Relaxed point defects in Hg2ZnCd2Te5 (Cm)

Each is one defect in a periodic cell, named by the atoms that it adds and removes. Nearby atoms may have rearranged, and its site needn't be the most stable one. Unless it was free, the lattice is the bulk crystal's, which may come from another functional.

One Hg vacancy (Cd12Hg11Te30Zn6), relaxed in r2SCAN+rVV10:
59
Lattice="2.0633 6.8093 9.7284 -2.0633 6.8093 -9.7284 -10.9247 0 19.4374" pbc="T T T"
Te -1.79 6.809 -4.185
Te -5.976 6.809 -2.411
Zn -3.329 6.809 -2.078
Te -2.761 4.552 -0.682
Te -2.761 9.067 -0.682
Cd -4.071 4.533 1.819
Cd -4.071 9.085 1.819
Te -3.408 2.262 3.359
Te -3.421 6.809 3.36
Te -3.408 11.356 3.359
Cd -0.656 2.151 4.045
Cd -0.659 6.809 3.976
Cd -0.656 11.468 4.045
Te 0.01 4.522 5.483
Te -7.56 6.809 5.487
Te 0.01 9.097 5.483
Hg -4.772 2.252 5.84
Hg -4.772 11.366 5.84
Hg -4.752 6.809 5.865
Te -3.946 4.528 7.324
Te -11.505 6.809 7.309
Te -3.946 9.091 7.324
Zn -1.318 4.523 7.768
Zn -8.903 6.809 7.778
Zn -1.318 9.095 7.768
Te -8.319 4.538 9.081
Te -0.749 6.809 9.069
Te -8.319 9.08 9.081
Hg -5.555 4.536 9.662
Hg 2.022 6.809 9.74
Hg -5.555 9.083 9.662
Te -4.817 2.275 11.208
Te -4.893 6.809 11.226
Te -4.817 11.343 11.208
Cd -9.552 4.655 11.648
Cd -2.087 6.809 11.572
Cd -9.552 8.963 11.648
Te -8.929 2.28 13.084
Te -8.929 11.338 13.084
Te -9.095 6.809 13.352
Cd -6.187 2.285 13.693
Cd -6.333 6.809 13.683
Cd -6.187 11.334 13.693
Te -5.509 4.555 15.226
Te -5.509 9.063 15.226
Hg -10.146 2.402 15.687
Hg -10.146 11.217 15.687
Te -9.441 4.821 16.86
Te -9.441 8.798 16.86
Zn -6.918 4.532 17.502
Zn -6.918 9.086 17.502
Te -6.208 6.809 18.788
Hg -10.846 4.52 19.237
Hg -10.846 9.099 19.237
Hg -3.45 6.809 19.396
Te -10.296 2.306 20.922
Te -10.323 6.809 20.884
Te -10.296 11.313 20.922
Cd -7.542 6.809 21.292
